Relaxed structures: amorphous Si34N29C28O9 at 2.773 g/cm³

A learned potential made each cell by melting and quenching, and DFT then relaxed it at 0 K.

A cell of the glass, at a fixed density (C27N28O9Si33), relaxed in r2SCAN+rVV10:
97
Lattice="10.229 0 0 0 10.229 0 0 0 10.229" pbc="T T T"
N 8.184 5.64 0.144
Si 2.406 8.316 0.17
Si 9.98 1.665 0.543
Si 2.816 2.042 0.508
Si 9.872 8.981 0.468
Si 5.679 8.088 0.666
C 1.798 5.725 0.862
Si 4.43 4.687 0.999
C 0.688 4.912 0.977
N 5.522 9.766 1.11
N 0.108 0.165 1.276
C 3.101 5.96 1.575
Si 8.244 6.427 1.66
N 9.463 7.763 1.759
N 2.324 8.792 1.825
N 9.516 2.658 1.909
C 6.55 7.235 2.131
Si 1.553 0.101 2.235
N 2.353 1.692 2.192
O 7.651 0.593 2.412
O 4.458 3.774 2.376
Si 10.151 4.186 2.435
O 6.914 3.129 2.484
Si 6.112 0.071 2.632
Si 8.149 2.105 2.757
N 8.792 5.223 2.837
Si 2.779 7.396 2.866
O 5.248 1.32 3.245
Si 5.503 2.943 3.263
C 6.303 7.54 3.54
Si 10.055 7.757 3.487
N 1.292 6.828 3.605
Si 1.936 2.499 3.772
N 1.047 4.024 3.767
C 0.809 0.108 3.89
C 6.157 8.907 3.904
N 3.682 7.923 4.191
N 10.144 9.339 4.232
O 8.302 2.118 4.364
Si 8.152 5.582 4.379
C 0.897 1.259 4.591
C 6.542 6.501 4.603
O 5.491 3.622 4.744
Si 1.512 5.458 4.678
N 9.047 7.05 4.7
O 3.166 2.77 4.788
N 3.177 5.389 5.32
C 6.484 9.288 5.282
Si 4.067 3.896 5.531
N 8.274 4.452 5.71
Si 3.598 7.143 5.682
Si 8.793 2.724 5.772
Si 9.508 9.811 5.805
C 0.13 1.44 5.899
C 6.183 6.483 5.946
C 7.639 9.58 5.97
N 0.616 5.791 6.168
Si 9.593 6.996 6.312
C 5.232 7.474 6.612
C 5.646 8.988 6.567
N 10.151 8.573 6.873
Si 7.339 5.28 6.975
C 3.43 0.3 7.066
C 2.303 0.908 7.086
C 1.131 1.594 7.063
O 7.954 2.249 7.082
O 4.398 3.542 7.099
C 6.994 9.279 7.321
C 4.686 10.05 7.274
C 2.658 7.343 7.373
Si 1.643 5.762 7.536
N 8.371 6.642 7.521
N 2.101 4.208 8.096
Si 1.083 8.182 8.069
Si 4.331 7.213 8.316
C 6.761 0.042 8.398
Si 0.962 2.943 8.435
N 6.96 4.336 8.409
C 5.417 0.295 8.491
Si 3.771 4.116 8.522
Si 7.678 7.936 8.487
Si 8.096 2.96 8.558
N 9.653 3.763 8.674
N 4.551 5.598 8.882
C 0.68 6.486 8.989
C 7.936 0.218 9.306
N 6.354 7.291 9.449
N 1.113 9.102 9.538
N 8.503 9.149 9.58
C 8.441 1.458 9.666
Si 9.737 5.18 9.725
Si 6.354 5.427 9.72
N 4.065 8.448 9.799
N 1.249 2.19 9.97
C 1.645 6.658 10.042
Si 4.434 0.12 10.081
N 3.811 3.379 10.126

A cell of the glass, at a fixed density (C27N28O9Si33), relaxed in r2SCAN+rVV10:
97
Lattice="10.229 0 0 0 10.229 0 0 0 10.229" pbc="T T T"
C 5.406 6.353 0.131
C 4.381 7.271 0.112
O 6.904 9.463 0.202
Si 4.986 4.546 0.349
C 8.961 5.881 0.314
Si 2.087 3.266 0.369
N 3.219 4.589 0.364
O 9.675 0.183 0.543
Si 0.114 7.182 0.454
Si 2.11 5.942 0.606
C 3.15 9.651 0.646
C 2.985 0.789 0.95
Si 7.168 2.327 1.118
N 8.895 2.968 1.181
C 3.336 7.338 1.16
N 5.981 3.59 1.438
C 3.168 8.667 1.59
N 0.447 8.243 1.833
Si 7.352 9.5 1.779
Si 9.7 9.739 2.03
O 6.876 0.953 2.12
N 1.536 3.114 2.051
O 6.662 8.09 2.227
C 2.491 6.564 2.27
C 3.272 0.877 2.367
Si 10.086 2.574 2.468
C 1.566 7.719 2.748
O 10.07 0.934 2.792
N 4.173 1.778 2.862
C 2.674 8.803 2.954
Si 5.806 4.072 3.097
Si 2.923 3.002 3.233
C 2.571 10.226 3.301
N 4.03 4.381 3.394
N 7.064 5.301 3.395
Si 6.5 6.951 3.416
Si 3.474 5.987 3.725
N 4.873 6.951 3.885
Si 5.701 1.199 4.023
N 9.651 3.348 3.975
N 6.352 2.857 4.156
Si 8.615 4.757 4.266
Si 0.841 7.06 4.279
C 2.036 0.544 4.432
N 9.585 6.173 4.38
Si 4.465 8.596 4.428
O 7.331 7.757 4.559
O 10.155 8.479 4.634
C 2.075 2.076 4.674
N 2.307 6.432 5.013
C 7.354 0.51 5.131
Si 8.823 7.591 5.08
C 8.631 0.62 5.402
Si 0.352 2.589 5.372
N 4.807 1.049 5.517
C 9.883 0.864 5.786
Si 6.515 3.549 5.758
N 7.985 4.501 5.881
Si 3.36 1.799 6.004
Si 1.248 10.036 6.079
C 4.871 4.273 6.243
N 4.163 8.122 6.309
Si 6.172 0.846 6.519
C 3.836 3.433 6.606
Si 2.703 7.174 6.558
N 0.408 3.677 6.73
C 8.652 7.841 6.835
N 1.348 8.294 6.83
N 2.5 0.728 7
N 6.661 2.406 7.05
Si 9.118 4.499 7.186
C 7.602 7.516 7.515
N 10.17 5.852 7.712
Si 10.222 7.565 7.71
Si 5.139 8.45 7.742
Si 4.153 4.704 7.819
N 2.717 5.786 7.792
Si 1.249 4.742 7.895
N 5.885 10.046 7.855
C 6.557 7.315 8.274
O 8.461 0.047 8.489
O 0.792 0.379 8.62
Si 6.772 3.097 8.589
N 8.352 3.865 8.631
Si 2.424 0.551 8.682
N 5.325 4.05 8.97
Si 6.98 0.214 9.145
N 10.112 8.188 9.304
C 4.13 8.256 9.272
Si 9.798 9.862 9.286
C 3.316 9.336 9.5
N 0.859 4.013 9.571
C 6.605 6.558 9.555
N 6.824 1.822 9.747
C 2.757 1.673 10.121
Si 9.345 4.082 10.063
C 7.778 6.213 10.099

A cell of the glass, at a fixed density (C29N30O9Si35), relaxed in r2SCAN+rVV10:
103
Lattice="10.4314 0 0 0 10.4314 0 0 0 10.4314" pbc="T T T"
N 9.986 1.518 0.17
C 8.484 4.185 0.238
Si 4.146 6.789 0.238
N 9.31 6.99 0.358
Si 10.049 3.204 0.536
O 2.626 6.219 0.453
Si 9.833 8.613 0.542
Si 2.562 9.271 0.551
Si 8.502 0.751 0.739
Si 6.849 3.238 0.791
Si 1.694 5.047 1.021
N 1.071 8.547 1.125
N 4.301 1.679 1.362
Si 8.978 5.666 1.364
N 8.985 9.731 1.562
O 2.753 3.983 1.672
N 5.593 4.114 1.775
N 4.885 6.906 1.87
C 7.615 1.909 1.966
N 3.538 9.434 1.988
Si 4.11 3.222 2.154
O 7.59 5.918 2.215
C 0.43 5.744 2.339
C 9.856 3.079 2.438
Si 5.986 5.678 2.459
Si 4.118 0.467 2.582
Si 0.987 7.543 2.565
C 8.589 2.69 2.802
Si 4.005 8.047 2.893
Si 9.607 9.828 3.169
N 5.639 0.058 3.363
C 0.625 0.473 3.41
N 2.519 7.376 3.411
Si 7.074 0.977 3.549
C 1.065 5.325 3.648
N 10.156 8.229 3.581
C 0.183 3.075 3.75
C 3.055 1.331 3.869
C 0.668 1.682 3.888
C 3.343 2.669 3.94
C 1.272 4.02 3.988
O 5.795 5.666 4.103
C 8.322 2.938 4.247
N 8.384 0.046 4.252
N 4.81 8.591 4.393
C 1.74 0.809 4.476
C 5.601 9.684 4.496
O 7.792 7.253 4.594
C 2.495 3.655 4.67
C 7.061 2.426 4.833
C 9.509 3.402 4.832
Si 2.319 6.276 4.771
Si 9.311 7.655 4.953
Si 6.774 6.202 5.313
O 10.016 6.305 5.585
C 2.493 4.593 5.808
C 6.353 2.342 5.938
O 7.737 5.035 5.946
O 3.18 7.139 5.893
Si 9.366 4.838 5.978
Si 8.768 10.415 6.027
Si 4.598 7.985 6.06
O 9.287 8.839 6.064
Si 1.422 0.315 6.315
N 10.162 1.032 6.433
N 5.9 6.964 6.547
N 2.853 1.145 6.973
C 5.681 2.057 7.098
C 2.318 4.232 7.127
N 4.454 9.241 7.197
N 7.711 0.155 7.362
Si 4.408 0.53 7.376
Si 9.947 2.433 7.45
N 10.023 4.342 7.576
C 1.085 9.24 7.558
C 1.163 7.901 7.774
Si 2.456 2.559 7.865
N 8.371 2.733 8.09
Si 6.444 6.69 8.264
C 0.737 6.775 8.318
Si 1.074 4.983 8.411
N 8.119 6.107 8.412
Si 7.165 1.551 8.502
N 0.908 2.167 8.461
C 5.47 5.036 8.51
Si 5.105 3.269 8.588
C 0.217 9.751 8.624
Si 8.459 4.383 8.753
Si 7.799 9.555 8.756
N 6.521 8.398 8.888
Si 4.897 9.06 8.926
Si 9.427 7.086 9.031
N 4.74 0.333 9.107
N 3.564 2.722 9.179
C 9.527 8.934 9.159
C 5.172 6.005 9.411
Si 0.754 0.837 9.563
N 6.28 2.708 9.679
N 7.535 0.436 9.825
N 3.748 8.346 10.014
Si 3.783 1.311 10.159
N 0.82 4.334 10.156
N 2.275 0.424 10.325

A cell of the glass, at a fixed density (C27N28O9Si33), relaxed in r2SCAN+rVV10:
97
Lattice="10.229 0 0 0 10.229 0 0 0 10.229" pbc="T T T"
N 8.669 4.03 0.064
N 7.045 10.208 0.398
N 9.652 0.824 0.646
C 4.729 1.855 0.586
Si 6.93 8.504 0.817
C 1.888 9.781 0.91
Si 2.392 3.352 1.148
N 1.528 4.849 1.103
C 5.139 3.097 1.265
Si 4.359 9.241 1.332
C 4.52 0.836 1.428
N 4.099 3.976 1.502
Si 9.354 7.019 1.452
N 8.528 8.489 1.455
Si 8.42 10.221 1.453
Si 0.82 0.821 1.638
C 6.466 3.152 1.627
Si 7.973 4.203 1.583
N 5.663 8.36 2.007
N 8.175 5.872 2.086
C 2.729 9.409 2.097
N 1.919 2.066 2.234
N 0.6 7.151 2.397
Si 1.491 5.667 2.621
Si 3.243 0.988 2.844
N 8.685 3.304 2.872
N 8.084 0.605 2.998
Si 7.349 2.157 2.961
Si 4.341 4.888 3.025
Si 1.319 8.658 3.004
N 0.363 10.075 3.018
N 3.098 6.096 3.135
N 5.935 5.069 3.718
Si 7.417 5.992 3.668
Si 5.775 8.357 3.688
N 1.054 4.459 3.82
O 7.112 7.545 4.038
Si 9.639 3.938 4.149
O 5.607 9.9 4.054
Si 9.375 0.205 4.165
N 3.956 3.677 4.234
N 6.291 2.202 4.329
O 1.975 8.34 4.442
Si 3.087 7.159 4.52
O 4.603 7.664 4.559
Si 5.611 3.705 4.815
Si 2.373 3.888 4.857
C 8.634 5.367 4.951
Si 5.873 0.78 5.169
C 9.255 6.563 5.39
C 9.209 1.47 5.528
C 9.161 2.815 5.539
C 9.368 7.791 5.472
C 9.293 9.13 5.464
C 1.888 2.444 5.823
O 4.553 0.838 6.135
C 2.576 6.442 6.094
O 6.949 0.154 6.171
C 2.646 5.101 6.224
Si 8.117 4.167 6.303
N 6.344 3.935 6.36
Si 8.525 0.085 6.587
C 1.766 2.273 7.03
O 3.705 8.679 7.107
Si 2.381 7.745 7.411
Si 4.34 10.121 7.449
N 1.069 8.862 7.696
Si 2.903 4.433 7.897
N 8.629 4.466 7.889
Si 5.879 3.646 8.018
N 4.198 3.235 8.169
N 8.412 10.145 8.312
O 5.671 10.036 8.352
O 3.339 0.628 8.479
N 9.843 2.06 8.638
Si 1.092 2.797 8.633
N 1.227 4.468 8.558
N 6.942 2.302 8.655
C 5.959 5.311 8.833
C 3.473 5.833 8.838
Si 8.487 3.056 8.909
C 0.962 9.402 8.868
Si 6.943 0.545 9.006
C 4.778 6.084 9.041
C 2.439 6.792 9.12
Si 9.792 0.434 9.181
Si 3.732 1.99 9.246
Si 8.623 5.47 9.3
C 6.983 6.163 9.273
C 5.11 7.346 9.626
Si 1.12 5.653 9.809
C 6.481 7.385 9.766
C 2.808 8 9.798
N 2.226 2.474 9.903
C 1.825 9.046 10.006
N 9.833 6.448 10.054
C 4.129 8.243 10.065

A cell of the glass, at a fixed density (C29N30O9Si35), relaxed in r2SCAN+rVV10:
103
Lattice="10.4314 0 0 0 10.4314 0 0 0 10.4314" pbc="T T T"
N 10.236 7.782 0.015
N 3.448 1.551 0.104
C 0.884 4.157 0.109
N 2.021 9.625 0.109
C 8.83 3.651 0.208
Si 1.878 0.865 0.458
C 2.25 4.528 0.468
Si 9.257 6.426 0.54
Si 6.66 7.828 0.577
Si 1.419 8.094 0.633
Si 8.092 10.43 0.614
N 6.014 2.755 0.884
N 7.532 6.384 0.93
C 10.223 3.608 1.081
C 4.254 6.382 1.083
Si 4.258 2.507 1.319
C 3.284 4.14 1.343
C 4.938 7.639 1.345
N 7.733 8.956 1.431
Si 10.226 1.82 1.536
Si 7.647 2.984 1.518
N 8.49 1.414 1.613
C 4.035 5.31 1.898
N 1.416 1.41 2.064
N 9.967 6.245 2.144
C 4.417 8.596 2.227
N 1.479 8.08 2.373
Si 7.268 5.777 2.532
Si 9.947 4.619 2.653
C 5.233 9.611 2.683
N 4.128 1.775 2.878
N 8.153 4.165 2.858
Si 10.354 7.731 3.142
Si 8.188 8.613 3.11
Si 5.193 5.269 3.299
Si 2.839 8.752 3.255
Si 2.514 1.388 3.413
C 6.082 9.83 3.561
O 6.882 2.054 3.745
N 7.678 6.992 3.695
O 2.515 10.247 3.771
O 5.149 3.843 4.013
Si 5.292 2.241 4.064
N 9.628 2.259 4.23
N 0.337 4.574 4.154
C 7.254 9.773 4.227
Si 8.122 2.996 4.305
N 5.209 6.381 4.614
O 3.172 8.165 4.744
N 2.152 2.364 4.819
O 2.552 5.722 4.798
N 0.244 7.463 4.843
Si 0.5 3.021 4.979
Si 0.947 5.883 5.034
Si 6.833 6.643 5.177
Si 3.719 6.761 5.275
N 4.952 1.768 5.669
C 7.596 3.826 5.931
Si 7.21 9.493 5.968
Si 3.395 2.506 6.148
C 7.506 5.201 6.249
C 8.95 10.155 6.24
N 6.915 7.877 6.364
N 9.592 0.666 6.488
O 4.038 4.027 6.473
N 0.495 5.914 6.692
Si 0.096 7.569 6.674
N 0.341 3.232 6.759
O 3.801 6.66 6.894
Si 6.114 1.628 6.986
C 7.554 2.898 7.023
N 6.492 10.369 7.247
C 1.727 0.828 7.482
Si 0.091 1.721 7.54
C 1.55 9.977 7.503
C 2.813 1.743 7.64
Si 3.759 5.163 7.561
C 7.73 5.612 7.607
Si 0.762 4.623 7.746
N 9.204 7.978 7.808
C 1.105 8.758 7.784
Si 7.571 7.407 7.891
O 2.322 4.796 8.175
C 8.077 3.359 8.267
N 5.441 2.051 8.546
C 8.276 4.724 8.524
Si 6.006 9.705 8.827
N 4.257 9.85 8.845
Si 3.942 1.258 8.896
O 4.494 5.39 8.99
Si 10.088 8.821 9.051
C 9.601 1.508 9.182
N 6.708 8.145 9.224
Si 2.885 8.931 9.232
C 0.151 4.62 9.434
C 8.436 2.537 9.482
C 9.555 0.055 9.774
Si 6.566 1.945 9.84
C 9.131 4.892 9.786
N 2.494 7.368 9.797
N 6.662 0.26 10.092
Si 3.305 5.895 10.059
C 0.132 1.121 10.277
